Relaxed point defects in Ti6Fe7Al16 (Fm-3m)

Each is one defect in a periodic cell, named by the atoms that it adds and removes. Nearby atoms may have rearranged, and its site needn't be the most stable one. Unless it was free, the lattice is the bulk crystal's, which may come from another functional.

One interstitial H atom (Al32Fe14HTi12, net moment 6.2 μB), relaxed in r2SCAN with the lattice free:
59
Lattice="-0.0022 -5.9528 -5.9528 0.0001 5.95 -5.95 11.7589 0.0022 0.0024" pbc="T T T"
Ti 0 -0.003 -9.45
Fe 2.934 -0.007 -8.937
Fe 8.813 -0.004 -8.932
Ti 5.849 -0.025 -8.369
Al 3.951 -1.948 -7.905
Al 7.767 -1.91 -7.868
Al 3.995 1.898 -7.854
Al 7.747 1.882 -7.845
Al 7.285 -4.539 -7.362
Al 1.402 -1.409 -7.367
Al 10.348 -1.41 -7.368
Al 1.416 1.395 -7.365
Al 10.343 1.403 -7.368
H 5.369 -0.595 -6.553
Ti 0 -3.491 -5.961
Fe 2.934 -2.98 -5.965
Fe 8.812 -2.973 -5.961
Ti 5.849 -2.411 -5.983
Ti 3.571 -0.035 -5.993
Ti 8.263 -0.01 -5.968
Fe 11.754 -0.001 -5.959
Ti 5.875 2.496 -5.956
Fe 2.935 2.975 -5.963
Fe 8.818 2.976 -5.961
Ti 0.002 3.472 -5.959
Al 4.468 -4.546 -4.554
Al 1.415 -1.407 -4.564
Al 10.343 -1.41 -4.555
Al 1.417 1.396 -4.562
Al 10.343 1.404 -4.553
Al 4.461 4.549 -4.555
Al 7.278 -4.542 -4.55
Al 7.287 4.549 -4.545
Al 1.879 -4.061 -4.069
Al 9.873 -4.063 -4.071
Al 3.995 -1.897 -4.06
Al 7.747 -1.887 -4.076
Al 3.997 1.873 -4.085
Al 7.75 1.875 -4.083
Al 1.874 4.055 -4.072
Al 9.879 4.063 -4.071
Ti 5.875 0.002 -3.462
Fe 5.878 -2.97 -2.978
Fe 11.754 -2.976 -2.984
Fe 2.935 -0.005 -2.983
Fe 8.818 -0.003 -2.982
Fe 5.877 2.955 -3.003
Fe 11.752 2.971 -2.987
Ti 0.001 -0.001 -2.486
Al 1.873 -1.893 -1.901
Al 9.883 -1.887 -1.895
Al 1.874 1.886 -1.903
Al 9.878 1.887 -1.895
Al 4.459 -1.405 -1.413
Al 7.294 -1.408 -1.415
Al 4.461 1.403 -1.409
Ti 2.347 0.002 -0.006
Fe 5.879 -0.002 -0.01
Ti 9.392 0.003 -0.005
